Relaxed structures from a DFT study of RhH(PF3) adsorbed on Rh(111)

They can include metastable forms and reference structures, such as a clean host or a free molecule. Learned potentials proposed many of the starting structures, and made any amorphous part.

A slab (F3HPRh65), relaxed in rev-vdW-DF2 with the first 32 atoms held:
70
Lattice="10.7803 0 0 -5.3901 9.336 0 0 0 25" pbc="T T F"
Rh 0 1.556 6
Rh 2.695 1.556 6
Rh 5.39 1.556 6
Rh 8.085 1.556 6
Rh -1.347 3.89 6
Rh 1.347 3.89 6
Rh 4.043 3.89 6
Rh 6.738 3.89 6
Rh -2.695 6.224 6
Rh 0 6.224 6
Rh 2.695 6.224 6
Rh 5.39 6.224 6
Rh -4.043 8.558 6
Rh -1.348 8.558 6
Rh 1.348 8.558 6
Rh 4.043 8.558 6
Rh 1.347 0.778 8.2
Rh 4.043 0.778 8.2
Rh 6.738 0.778 8.2
Rh 9.433 0.778 8.2
Rh 0 3.112 8.2
Rh 2.695 3.112 8.2
Rh 5.39 3.112 8.2
Rh 8.085 3.112 8.2
Rh -1.347 5.446 8.2
Rh 1.347 5.446 8.2
Rh 4.043 5.446 8.2
Rh 6.738 5.446 8.2
Rh -2.695 7.78 8.2
Rh 0 7.78 8.2
Rh 2.695 7.78 8.2
Rh 5.39 7.78 8.2
Rh 2.69 0.004 10.369
Rh 5.386 0.001 10.365
Rh 8.076 0.003 10.366
Rh 10.772 0.008 10.367
Rh -1.346 2.346 10.385
Rh 1.341 2.342 10.372
Rh 4.036 2.339 10.364
Rh 6.733 2.337 10.363
Rh -2.692 4.673 10.371
Rh -0.001 4.669 10.361
Rh 2.693 4.679 10.361
Rh 5.386 4.672 10.367
Rh -4.04 7.002 10.364
Rh -1.343 6.998 10.374
Rh 1.337 6.994 10.39
Rh 4.033 7.005 10.364
Rh -0.006 1.557 12.546
Rh 2.69 1.553 12.536
Rh 5.384 1.56 12.529
Rh 8.072 1.556 12.533
Rh -1.402 3.868 12.549
Rh 4.052 3.892 12.535
Rh 6.718 3.894 12.531
Rh -2.722 6.24 12.532
Rh 5.379 6.232 12.529
Rh -4.055 8.567 12.53
Rh -1.359 8.574 12.532
Rh 1.337 8.577 12.536
Rh 4.036 8.562 12.53
Rh 1.383 3.857 12.558
Rh 2.714 6.242 12.563
Rh -0.028 6.268 12.59
H 1.426 5.342 13.649
Rh -0.156 4.572 14.596
F -2.597 6.472 15.595
P -1.782 5.141 15.875
F 7.755 4.18 16.052
F -1.495 5.403 17.411

A slab (F3HPRh65), relaxed in rev-vdW-DF2 with the first 32 atoms held:
70
Lattice="10.7803 0 0 -5.3901 9.336 0 0 0 25" pbc="T T F"
Rh 0 1.556 6
Rh 2.695 1.556 6
Rh 5.39 1.556 6
Rh 8.085 1.556 6
Rh -1.347 3.89 6
Rh 1.347 3.89 6
Rh 4.043 3.89 6
Rh 6.738 3.89 6
Rh -2.695 6.224 6
Rh 0 6.224 6
Rh 2.695 6.224 6
Rh 5.39 6.224 6
Rh -4.043 8.558 6
Rh -1.348 8.558 6
Rh 1.348 8.558 6
Rh 4.043 8.558 6
Rh 1.347 0.778 8.2
Rh 4.043 0.778 8.2
Rh 6.738 0.778 8.2
Rh 9.433 0.778 8.2
Rh 0 3.112 8.2
Rh 2.695 3.112 8.2
Rh 5.39 3.112 8.2
Rh 8.085 3.112 8.2
Rh -1.347 5.446 8.2
Rh 1.347 5.446 8.2
Rh 4.043 5.446 8.2
Rh 6.738 5.446 8.2
Rh -2.695 7.78 8.2
Rh 0 7.78 8.2
Rh 2.695 7.78 8.2
Rh 5.39 7.78 8.2
Rh -0.006 0.017 10.385
Rh -1.345 2.334 10.376
Rh 1.334 2.332 10.379
Rh 4.03 2.334 10.364
Rh 6.74 2.332 10.365
Rh -0.004 4.665 10.363
Rh 2.687 4.668 10.367
Rh 5.387 4.677 10.375
Rh 8.084 4.668 10.366
Rh -1.357 7.002 10.366
Rh 1.346 7.001 10.366
Rh 4.04 7.013 10.366
Rh 6.73 7.012 10.364
Rh -2.716 9.334 10.379
Rh -0.006 9.334 10.363
Rh 2.707 9.333 10.378
Rh 2.709 1.55 12.53
Rh 5.381 1.558 12.527
Rh 8.051 1.552 12.53
Rh -1.367 3.917 12.53
Rh 1.35 3.912 12.527
Rh 4.036 3.885 12.525
Rh 6.728 3.882 12.527
Rh -2.686 6.216 12.537
Rh -0.009 6.233 12.531
Rh 2.668 6.219 12.537
Rh -1.353 8.561 12.531
Rh 1.335 8.56 12.53
Rh 5.384 6.204 12.573
Rh -4.026 8.545 12.575
Rh 4.01 8.55 12.578
Rh -0.01 1.574 12.724
H 5.367 6.229 14.355
Rh 5.379 7.874 14.581
P -0.029 1.887 14.819
F -1.238 2.557 15.582
F 1.129 2.635 15.588
F 0.012 0.55 15.776

A slab (F3HPRh65), relaxed in rev-vdW-DF2 with the first 32 atoms held:
70
Lattice="10.7803 0 0 -5.3901 9.336 0 0 0 25" pbc="T T F"
Rh 0 1.556 6
Rh 2.695 1.556 6
Rh 5.39 1.556 6
Rh 8.085 1.556 6
Rh -1.347 3.89 6
Rh 1.347 3.89 6
Rh 4.043 3.89 6
Rh 6.738 3.89 6
Rh -2.695 6.224 6
Rh 0 6.224 6
Rh 2.695 6.224 6
Rh 5.39 6.224 6
Rh -4.043 8.558 6
Rh -1.348 8.558 6
Rh 1.348 8.558 6
Rh 4.043 8.558 6
Rh 1.347 0.778 8.2
Rh 4.043 0.778 8.2
Rh 6.738 0.778 8.2
Rh 9.433 0.778 8.2
Rh 0 3.112 8.2
Rh 2.695 3.112 8.2
Rh 5.39 3.112 8.2
Rh 8.085 3.112 8.2
Rh -1.347 5.446 8.2
Rh 1.347 5.446 8.2
Rh 4.043 5.446 8.2
Rh 6.738 5.446 8.2
Rh -2.695 7.78 8.2
Rh 0 7.78 8.2
Rh 2.695 7.78 8.2
Rh 5.39 7.78 8.2
Rh 2.692 0.003 10.365
Rh 5.392 0.013 10.39
Rh 10.773 0.003 10.364
Rh 1.341 2.336 10.369
Rh 4.048 2.332 10.374
Rh 6.736 2.335 10.361
Rh 9.423 2.336 10.372
Rh -0.011 4.671 10.367
Rh 2.696 4.666 10.364
Rh 5.388 4.663 10.371
Rh 8.075 4.661 10.385
Rh -1.355 7.009 10.366
Rh 1.34 7.009 10.364
Rh 4.037 7.004 10.367
Rh 6.733 7.004 10.363
Rh 2.684 9.332 10.361
Rh 0 1.562 12.536
Rh 2.676 1.558 12.532
Rh -1.352 3.894 12.546
Rh 1.334 3.896 12.53
Rh 4.016 3.905 12.532
Rh 6.73 3.948 12.549
Rh -2.701 6.236 12.533
Rh -0.007 6.227 12.53
Rh 2.683 6.229 12.529
Rh 5.377 6.239 12.531
Rh 4.046 8.55 12.535
Rh -4.049 8.561 12.529
Rh -1.369 8.558 12.536
Rh 8.132 1.542 12.557
Rh 5.338 1.559 12.591
Rh 1.342 8.533 12.563
H 6.866 0.763 13.648
Rh 6.745 2.519 14.596
F 3.881 3.688 15.593
P 5.442 3.645 15.874
F 5.655 5.202 16.05
F 5.357 3.267 17.41

A slab (F3HPRh65), relaxed in rev-vdW-DF2 with the first 32 atoms held:
70
Lattice="10.7803 0 0 -5.3901 9.336 0 0 0 25" pbc="T T F"
Rh 0 1.556 6
Rh 2.695 1.556 6
Rh 5.39 1.556 6
Rh 8.085 1.556 6
Rh -1.347 3.89 6
Rh 1.347 3.89 6
Rh 4.043 3.89 6
Rh 6.738 3.89 6
Rh -2.695 6.224 6
Rh 0 6.224 6
Rh 2.695 6.224 6
Rh 5.39 6.224 6
Rh -4.043 8.558 6
Rh -1.348 8.558 6
Rh 1.348 8.558 6
Rh 4.043 8.558 6
Rh 1.347 0.778 8.2
Rh 4.043 0.778 8.2
Rh 6.738 0.778 8.2
Rh 9.433 0.778 8.2
Rh 0 3.112 8.2
Rh 2.695 3.112 8.2
Rh 5.39 3.112 8.2
Rh 8.085 3.112 8.2
Rh -1.347 5.446 8.2
Rh 1.347 5.446 8.2
Rh 4.043 5.446 8.2
Rh 6.738 5.446 8.2
Rh -2.695 7.78 8.2
Rh 0 7.78 8.2
Rh 2.695 7.78 8.2
Rh 5.39 7.78 8.2
Rh -0.001 0.002 10.364
Rh 2.694 0.005 10.37
Rh 5.385 0.009 10.365
Rh 8.079 0.008 10.365
Rh 1.35 2.337 10.364
Rh 4.043 2.343 10.375
Rh 9.423 2.343 10.37
Rh 6.729 2.353 10.386
Rh -0.001 4.671 10.37
Rh 2.7 4.662 10.369
Rh 5.387 4.669 10.366
Rh 8.078 4.672 10.366
Rh -1.35 7.006 10.378
Rh 1.347 7.004 10.37
Rh 4.048 6.996 10.375
Rh 6.731 7.001 10.365
Rh 2.655 1.546 12.532
Rh -0.011 1.561 12.527
Rh 8.089 1.553 12.535
Rh -1.336 3.886 12.54
Rh 1.337 3.897 12.529
Rh 0.007 6.232 12.531
Rh 2.697 6.23 12.531
Rh -4.054 8.576 12.537
Rh -1.349 8.559 12.525
Rh 1.342 8.565 12.529
Rh 4.032 8.565 12.527
Rh 5.38 1.544 12.613
Rh 4.023 3.892 12.636
Rh 6.764 3.903 12.596
Rh -2.684 6.239 12.578
Rh 5.37 6.256 12.571
H -2.792 6.341 14.372
P 4.905 2.798 14.489
Rh 6.606 5.456 14.594
F 3.709 2.195 15.356
F 6.077 2.213 15.427
F 4.959 4.24 15.45

A slab (F3HPRh65), relaxed in rev-vdW-DF2 with the first 32 atoms held:
70
Lattice="10.7803 0 0 -5.3901 9.336 0 0 0 25" pbc="T T F"
Rh 0 1.556 6
Rh 2.695 1.556 6
Rh 5.39 1.556 6
Rh 8.085 1.556 6
Rh -1.347 3.89 6
Rh 1.347 3.89 6
Rh 4.043 3.89 6
Rh 6.738 3.89 6
Rh -2.695 6.224 6
Rh 0 6.224 6
Rh 2.695 6.224 6
Rh 5.39 6.224 6
Rh -4.043 8.558 6
Rh -1.348 8.558 6
Rh 1.348 8.558 6
Rh 4.043 8.558 6
Rh 1.347 0.778 8.2
Rh 4.043 0.778 8.2
Rh 6.738 0.778 8.2
Rh 9.433 0.778 8.2
Rh 0 3.112 8.2
Rh 2.695 3.112 8.2
Rh 5.39 3.112 8.2
Rh 8.085 3.112 8.2
Rh -1.347 5.446 8.2
Rh 1.347 5.446 8.2
Rh 4.043 5.446 8.2
Rh 6.738 5.446 8.2
Rh -2.695 7.78 8.2
Rh 0 7.78 8.2
Rh 2.695 7.78 8.2
Rh 5.39 7.78 8.2
Rh 0.001 0.006 10.372
Rh 2.691 0.012 10.376
Rh 5.384 0.004 10.366
Rh 8.081 0.003 10.364
Rh -1.341 2.337 10.382
Rh 1.341 2.341 10.357
Rh 4.027 2.33 10.382
Rh 6.731 2.334 10.372
Rh -0.007 4.666 10.37
Rh 2.701 4.669 10.357
Rh 5.384 4.667 10.369
Rh 8.084 4.667 10.368
Rh -4.046 7.011 10.367
Rh -1.352 7.009 10.372
Rh 1.343 7.005 10.366
Rh 4.038 7.006 10.366
Rh -0.043 1.539 12.538
Rh 5.393 1.562 12.536
Rh 8.068 1.559 12.535
Rh 4.045 3.902 12.536
Rh 6.733 3.897 12.535
Rh 1.342 3.953 12.534
Rh -2.7 6.224 12.534
Rh -0.01 6.235 12.538
Rh 2.689 6.23 12.534
Rh 5.386 6.227 12.531
Rh -4.049 8.546 12.531
Rh -1.352 8.557 12.536
Rh 1.341 8.562 12.532
Rh 4.03 8.557 12.531
Rh 2.701 1.562 12.596
Rh -1.349 3.895 12.559
H 2.561 1.73 14.401
Rh 1.065 2.442 14.607
F -4.421 8.798 15.807
P 0.472 0.946 16.04
F 9.719 0.623 16.248
F 0.877 1.065 17.566
